Relaxed crystal structures

PbBi2Se4 (R-3m), relaxed in HSE06+D3:
{"group": "R-3m", "cell": {"a": 4.14, "c": 38.887}, "sites": [["Pb", "3a", 0, 0, 0], ["Bi", "6c", 0, 0, 0.4289], ["Se", "6c", 0, 0, 0.1344], ["Se", "6c", 0, 0, 0.2864]]}

PbBi2Po4 (R-3m), relaxed in HSE06+D3:
{"group": "R-3m", "cell": {"a": 4.459, "c": 42.054}, "sites": [["Pb", "3a", 0, 0, 0], ["Bi", "6c", 0, 0, 0.4281], ["Po", "6c", 0, 0, 0.1363], ["Po", "6c", 0, 0, 0.2867]]}

PbBi2Te4 (R-3m), relaxed in HSE06+D3:
{"group": "R-3m", "cell": {"a": 4.372, "c": 41.255}, "sites": [["Pb", "3a", 0, 0, 0], ["Bi", "6c", 0, 0, 0.428], ["Te", "6c", 0, 0, 0.1352], ["Te", "6c", 0, 0, 0.2867]]}

PbSb2Te4 (R-3m), relaxed in HSE06+D3:
{"group": "R-3m", "cell": {"a": 4.287, "c": 41.013}, "sites": [["Pb", "3a", 0, 0, 0], ["Sb", "6c", 0, 0, 0.428], ["Te", "6c", 0, 0, 0.1345], ["Te", "6c", 0, 0, 0.2852]]}

Bi2SnSe4 (R-3m), relaxed in HSE06+D3:
{"group": "R-3m", "cell": {"a": 4.114, "c": 38.655}, "sites": [["Sn", "3a", 0, 0, 0], ["Bi", "6c", 0, 0, 0.4279], ["Se", "6c", 0, 0, 0.134], ["Se", "6c", 0, 0, 0.2884]]}

Bi2SiTe4 (R-3m), relaxed in HSE06+D3:
{"group": "R-3m", "cell": {"a": 4.213, "c": 40.418}, "sites": [["Si", "3a", 0, 0, 0], ["Bi", "6c", 0, 0, 0.4228], ["Te", "6c", 0, 0, 0.1333], ["Te", "6c", 0, 0, 0.2957]]}
